Relaxed structures from a DFT study of Ag substituting for Co at the Σ11 (113)[1-10] symmetric tilt grain boundary in fluorite CoSi2

They can include metastable forms and reference structures, such as a clean host or a free molecule. Learned potentials proposed many of the starting structures, and made any amorphous part.

A bicrystal and its third vector (AgCo59Si120), relaxed in r2SCAN:
180
Lattice="9.3966 6.233 0.0032 -5.638 6.233 -0.0009 0.0067 0.0024 24.263" pbc="T T T"
Si -1.752 3.029 0.032
Si 1.756 2.996 0.037
Si 3.639 9.232 0.039
Si 0.13 9.261 0.035
Si -3.772 4.722 1.1
Si 3.747 4.724 1.104
Si 0.014 4.785 1.129
Si 1.894 11.018 1.132
Si -1.887 6.444 1.38
Si 5.631 6.445 1.389
Si 0.011 0.154 1.487
Si 1.891 6.387 1.489
Co -1.872 4.111 2.026
Co 5.647 4.111 2.03
Co 1.872 4.045 2.051
Co 3.752 10.281 2.054
Si 1.883 1.768 2.294
Si 0 8.035 2.288
Si 3.764 8.004 2.297
Si 7.516 8.035 2.289
Si -0.012 3.488 3.282
Si 3.77 3.486 3.27
Si 1.872 9.724 3.287
Si 5.65 9.725 3.278
Co -0.003 1.213 3.482
Co -1.874 7.441 3.452
Co 1.879 7.447 3.486
Co 5.645 7.446 3.464
Si -1.882 5.201 4.049
Si 1.874 5.195 4.042
Si 3.761 11.428 4.048
Si 5.642 5.203 4.051
Si -3.751 6.881 4.727
Si -0.004 6.891 4.747
Si 3.767 6.885 4.734
Si 7.515 6.896 4.756
Co -0.008 4.632 5.248
Co 3.758 4.627 5.238
Co -3.756 4.631 5.253
Co 1.884 10.869 5.255
Si -1.879 8.555 5.545
Si -0.01 2.33 5.553
Si 1.874 8.566 5.554
Si 5.643 8.561 5.557
Si 1.875 4.046 6.414
Si -1.88 4.063 6.447
Si 5.639 4.058 6.425
Si 3.763 10.298 6.44
Co 1.875 1.745 6.733
Co 3.756 7.992 6.746
Co -0.005 7.999 6.769
Co 7.517 8.001 6.786
Si -0.009 5.741 7.229
Si 3.746 5.748 7.212
Si 7.533 5.744 7.237
Si -3.768 5.736 7.251
Si 0.005 1.202 7.969
Si -1.89 7.417 7.951
Si 1.88 7.434 7.951
Si 5.631 7.441 7.967
Co -1.879 5.187 8.515
Co 1.856 5.171 8.473
Co 5.642 5.186 8.479
Co 3.758 11.426 8.529
Si 1.868 2.848 8.684
Si 0.002 9.118 8.741
Si 3.763 9.115 8.691
Si -1.877 2.905 8.75
Si 3.804 4.524 9.501
Si -3.689 4.632 9.705
Si -0.06 4.608 9.671
Si 1.819 10.853 9.655
Co 0.035 2.344 10.04
Co -1.911 8.484 10.013
Co 1.909 8.586 10.028
Co 5.612 8.571 10.032
Si 1.779 6.329 10.398
Si -0.053 0.07 10.52
Si 5.72 6.254 10.465
Si -1.848 6.126 10.635
Co 1.931 4.053 10.766
Co 3.749 10.277 10.818
Si 1.874 1.514 10.973
Si 3.764 7.859 10.996
Si -0.002 7.969 10.995
Si 7.521 7.994 10.999
Co -3.807 5.603 12.099
Co 0.124 5.685 12.059
Co 7.551 5.694 12.066
Si 3.527 2.966 12.168
Si 0.184 3.29 12.161
Ag 3.805 5.433 12.155
Si 5.551 9.5 12.164
Si 1.949 9.552 12.168
Si 0.007 7.791 13.236
Si 7.546 7.813 13.231
Si 1.871 1.43 13.277
Si 3.747 7.806 13.267
Si -1.849 6.013 13.525
Si 3.736 12.33 13.623
Si 5.751 6.126 13.722
Si 1.812 6.178 13.773
Co 0.025 2.217 14.178
Co -1.884 8.335 14.216
Co 5.637 8.409 14.184
Co 1.884 8.477 14.198
Si -3.747 4.474 14.446
Si 0.009 4.477 14.465
Si 1.897 10.725 14.496
Si 3.779 4.361 14.635
Si -1.871 2.769 15.434
Si 1.881 2.745 15.463
Si 0.004 8.982 15.462
Si 3.777 9.019 15.46
Co -1.87 5.043 15.617
Co 3.779 11.297 15.645
Co 1.888 5.037 15.681
Co 5.658 5.035 15.687
Si 0.018 1.075 16.201
Si -1.871 7.274 16.244
Si 1.892 7.307 16.22
Si 5.65 7.297 16.224
Si -3.741 5.597 16.916
Si -0.002 5.603 16.91
Si 7.538 5.614 16.923
Si 3.775 5.607 16.957
Co 1.891 1.621 17.438
Co 0.011 7.853 17.428
Co 3.772 7.866 17.421
Co 7.533 7.867 17.41
Si -1.869 3.933 17.716
Si 1.896 3.918 17.745
Si 3.781 10.169 17.727
Si 5.65 3.92 17.754
Si 0.008 2.2 18.605
Si -1.866 8.424 18.625
Si 1.893 8.434 18.609
Si 5.654 8.429 18.613
Co -3.74 4.494 18.939
Co 0.011 4.507 18.909
Co 1.901 10.74 18.914
Co 3.772 4.49 18.957
Si 0.023 6.75 19.427
Si -3.751 6.75 19.427
Si 3.768 6.753 19.421
Si 7.541 6.755 19.414
Si -1.86 5.064 20.134
Si 1.886 5.063 20.137
Si 5.661 5.064 20.139
Si 3.773 11.296 20.134
Co 0.013 1.076 20.681
Co -1.862 7.297 20.687
Co 1.896 7.311 20.683
Co 5.656 7.301 20.676
Si 0.007 3.391 20.853
Si 3.78 3.353 20.925
Si 1.891 9.625 20.857
Si 5.659 9.59 20.917
Si 1.964 1.631 21.857
Si -0.063 7.886 21.876
Si 3.846 7.865 21.854
Si 7.454 7.886 21.872
Co 1.864 3.914 22.179
Co -1.838 3.965 22.188
Co 5.681 3.966 22.192
Co 3.745 10.147 22.178
Si 1.92 6.193 22.666
Si 3.797 12.426 22.664
Si -1.876 6.334 22.788
Si 5.642 6.335 22.781
Co 0.012 2.233 22.948
Co 1.895 8.467 22.951
Si -3.749 4.532 23.131
Si 3.769 4.534 23.135
Si 0.015 4.7 23.129
Si 1.895 10.934 23.132
Co -3.82 6.832 24.188
Co 3.703 6.835 24.189
Co 0.076 6.894 24.236
Co 7.59 6.894 24.239

A bicrystal and its third vector (AgCo29Si60), relaxed in r2SCAN:
90
Lattice="7.5173 0 0.0048 1.8793 6.233 0.0038 0.0155 0.0101 24.38" pbc="T T T"
Si 1.756 2.983 0.039
Si 5.765 3.015 0.038
Si 3.746 4.711 1.105
Si 7.531 4.774 1.135
Si 3.751 0.2 1.39
Si 7.528 0.142 1.494
Co 5.645 4.099 2.031
Co 1.872 4.034 2.051
Si 1.884 1.759 2.301
Si 5.638 1.79 2.295
Si 3.769 3.477 3.276
Si 7.508 3.475 3.286
Co 3.766 1.199 3.465
Co 7.517 1.2 3.491
Si 1.88 5.182 4.045
Si 5.639 5.191 4.052
Si 1.888 0.642 4.74
Si 5.636 0.649 4.76
Co 3.761 4.617 5.248
Co 7.518 4.618 5.248
Si 3.762 2.314 5.559
Si 7.511 2.318 5.56
Si 1.879 4.044 6.426
Si 5.642 4.045 6.433
Co 1.877 1.745 6.758
Co 5.637 1.756 6.792
Si 3.752 5.735 7.224
Si 7.524 5.73 7.219
Si 3.752 1.186 7.97
Si 7.521 1.198 7.977
Co 1.863 5.174 8.5
Co 5.651 5.171 8.491
Si 1.872 2.857 8.705
Si 5.647 2.879 8.759
Si 3.806 4.543 9.524
Si 7.474 4.59 9.645
Co 3.734 2.287 10.045
Co 7.549 2.35 10.078
Si 7.395 0.093 10.438
Si 5.744 6.215 10.493
Co 1.926 4.065 10.815
Si 1.877 1.598 11.025
Si 5.641 1.756 11.05
Si 3.59 3.005 12.22
Si 7.65 3.351 12.224
Ag 3.823 5.456 12.209
Co 7.617 5.722 12.153
Si 1.867 1.544 13.348
Si 5.663 1.609 13.297
Si 5.78 6.101 13.814
Si 9.322 6.185 13.857
Co 3.76 2.142 14.295
Co 7.536 2.262 14.265
Si 7.555 4.488 14.613
Si 3.802 4.394 14.731
Si 1.894 2.775 15.567
Si 5.659 2.76 15.561
Co 5.681 5.037 15.795
Co 1.915 5.066 15.78
Si 3.785 1.057 16.344
Si 7.549 1.094 16.314
Si 3.795 5.613 17.07
Si 7.55 5.612 17.05
Co 1.907 1.64 17.531
Co 5.668 1.632 17.525
Si 1.917 3.934 17.856
Si 5.669 3.926 17.865
Si 3.79 2.199 18.733
Si 7.544 2.204 18.725
Co 7.554 4.51 19.038
Co 3.791 4.497 19.071
Si 1.904 0.528 19.532
Si 5.677 0.526 19.533
Si 1.908 5.068 20.258
Si 5.677 5.07 20.258
Co 3.791 1.071 20.796
Co 7.549 1.081 20.8
Si 3.795 3.359 21.039
Si 7.545 3.394 20.977
Si 1.982 1.635 21.973
Si 5.59 1.657 21.989
Co 1.881 3.918 22.299
Co 5.696 3.969 22.31
Si 1.934 6.197 22.783
Si 3.78 0.105 22.9
Co 7.546 2.237 23.067
Si 3.785 4.538 23.253
Si 7.548 4.702 23.253
Co 1.838 0.604 24.309
Co 5.731 0.665 24.357
